Relaxed structures: Im-3m Cr(100) on P63/m Si3N4(10-10)

5 cells of Cr(100) on 2 of Si3N4(10-10), with [010] along [0001]; the film is strained by +3.0% and −1.6% in the plane and −0.8% along its normal. The learned potential PET-MAD placed the film on the substrate, for up to three pairs of terminations. DFT then relaxed up to 6 Å on each side of the interface, with the rest of the substrate held and the rest of the film rigid, and the same atoms of each slab alone.

The interface (Cr40N48Si36), relaxed in r2SCAN+rVV10:
124
Lattice="2.9027 0 0 0 15.1942 0 0 0 43.2" pbc="T T F"
N 2.179 3.792 6.668
N 2.179 11.389 6.668
N 2.175 6.566 6.786
Si 0.724 7.366 6.847
N 2.175 14.164 6.786
Si 0.724 14.963 6.847
N 0.725 1.39 6.969
N 0.725 8.987 6.969
Si 2.177 2.332 7.374
Si 2.177 9.929 7.374
Si 2.178 5.009 7.742
Si 2.178 12.606 7.742
N 0.726 5.274 8.697
N 0.726 12.871 8.697
N 2.177 2.349 9.131
N 2.177 9.946 9.131
Si 0.726 2.409 10.073
Si 0.726 10.006 10.073
Si 0.724 5.399 10.433
Si 0.724 12.996 10.433
N 2.175 6.233 10.876
N 2.175 13.831 10.876
N 0.725 1.015 11.092
N 0.725 3.803 11.098
N 0.725 8.612 11.092
N 0.725 11.4 11.098
Si 2.177 0.215 11.584
Si 2.177 7.812 11.584
Si 0.726 3.583 12.82
Si 0.726 11.18 12.82
N 2.177 0 13.299
N 2.177 2.776 13.319
N 2.177 7.597 13.299
N 2.177 10.373 13.319
N 0.726 5.169 13.52
N 0.726 12.766 13.52
Si 2.177 6.005 13.97
Si 2.177 13.602 13.97
Si 2.177 1.377 14.342
Si 2.177 8.974 14.342
N 0.726 1.406 15.291
N 0.726 9.003 15.291
N 2.177 6.191 15.693
N 2.177 13.788 15.693
Si 0.726 6.22 16.641
Si 0.726 13.817 16.641
Si 0.726 1.592 17.014
Si 0.726 9.189 17.014
N 2.177 2.428 17.463
N 2.177 10.025 17.463
N 0.726 0 17.685
N 0.726 4.821 17.664
N 0.726 7.597 17.685
N 0.726 12.418 17.664
Si 2.177 4.014 18.164
Si 2.177 11.611 18.164
Si 0.726 7.382 19.399
Si 0.726 14.979 19.399
N 2.177 11.343 19.848
N 2.177 3.796 19.894
N 2.177 6.565 19.893
N 2.177 14.164 19.872
N 0.726 1.364 20.119
N 0.725 8.943 20.142
Si 2.177 2.2 20.578
Si 2.177 9.781 20.589
Si 2.177 12.735 20.838
Si 2.177 5.181 20.931
N 0.726 12.711 21.742
N 0.726 5.228 21.897
N 2.177 2.367 22.309
N 2.177 9.978 22.322
Si 0.726 2.459 23.277
Si 0.725 10.138 23.285
Si 0.726 12.953 23.431
Si 0.725 5.308 23.632
N 2.177 13.85 23.713
N 2.176 6.217 24.122
N 0.726 0.995 24.277
N 0.726 3.775 24.335
N 0.726 11.498 24.286
N 0.726 8.701 24.36
Si 2.177 0.087 24.595
Si 2.177 7.812 24.856
Cr 0.726 12.066 26.233
Cr 0.726 3.328 26.312
Cr 0.73 6.104 26.445
Cr 0.727 9.3 26.439
Cr 0.726 0.422 26.478
Cr 2.179 7.726 27.737
Cr 2.178 13.828 27.722
Cr 2.178 10.784 27.843
Cr 2.178 1.76 27.884
Cr 2.179 4.681 27.902
Cr 0.727 0.149 29.311
Cr 0.727 6.222 29.328
Cr 0.727 9.258 29.311
Cr 0.727 12.321 29.272
Cr 0.727 3.192 29.355
Cr 2.178 1.66 30.806
Cr 2.179 4.702 30.816
Cr 2.179 7.742 30.768
Cr 2.178 10.789 30.784
Cr 2.178 13.822 30.772
Cr 0.727 0.144 32.27
Cr 0.727 3.183 32.27
Cr 0.727 6.222 32.27
Cr 0.727 9.261 32.27
Cr 0.727 12.3 32.27
Cr 2.179 1.664 33.734
Cr 2.179 4.703 33.734
Cr 2.179 7.742 33.734
Cr 2.179 10.78 33.734
Cr 2.179 13.819 33.734
Cr 0.727 0.144 35.199
Cr 0.727 3.183 35.199
Cr 0.727 6.222 35.199
Cr 0.727 9.261 35.199
Cr 0.727 12.3 35.199
Cr 2.179 1.664 36.663
Cr 2.179 4.703 36.663
Cr 2.179 7.742 36.663
Cr 2.179 10.78 36.663
Cr 2.179 13.819 36.663

The strained slab of Im-3m Cr(100) alone (Cr40), relaxed in r2SCAN+rVV10:
40
Lattice="2.9027 0 0 0 15.1942 0 0 0 24" pbc="T T F"
Cr 0.727 0.049 6.838
Cr 0.727 3.088 6.838
Cr 0.727 6.126 6.838
Cr 0.727 9.165 6.838
Cr 0.727 12.204 6.838
Cr 2.178 1.568 8.29
Cr 2.178 4.607 8.29
Cr 2.178 7.646 8.29
Cr 2.178 10.685 8.29
Cr 2.178 13.723 8.29
Cr 0.727 0.049 9.783
Cr 0.727 3.088 9.783
Cr 0.727 6.126 9.783
Cr 0.727 9.165 9.783
Cr 0.727 12.204 9.783
Cr 2.178 1.568 11.255
Cr 2.178 4.607 11.255
Cr 2.178 7.646 11.255
Cr 2.178 10.685 11.255
Cr 2.178 13.723 11.255
Cr 0.727 0.049 12.732
Cr 0.727 3.088 12.732
Cr 0.727 6.126 12.732
Cr 0.727 9.165 12.732
Cr 0.727 12.204 12.732
Cr 2.178 1.568 14.197
Cr 2.178 4.607 14.197
Cr 2.178 7.646 14.197
Cr 2.178 10.685 14.197
Cr 2.178 13.723 14.197
Cr 0.727 0.049 15.661
Cr 0.727 3.088 15.661
Cr 0.727 6.126 15.661
Cr 0.727 9.165 15.661
Cr 0.727 12.204 15.661
Cr 2.178 1.568 17.125
Cr 2.178 4.607 17.125
Cr 2.178 7.646 17.125
Cr 2.178 10.685 17.125
Cr 2.178 13.723 17.125
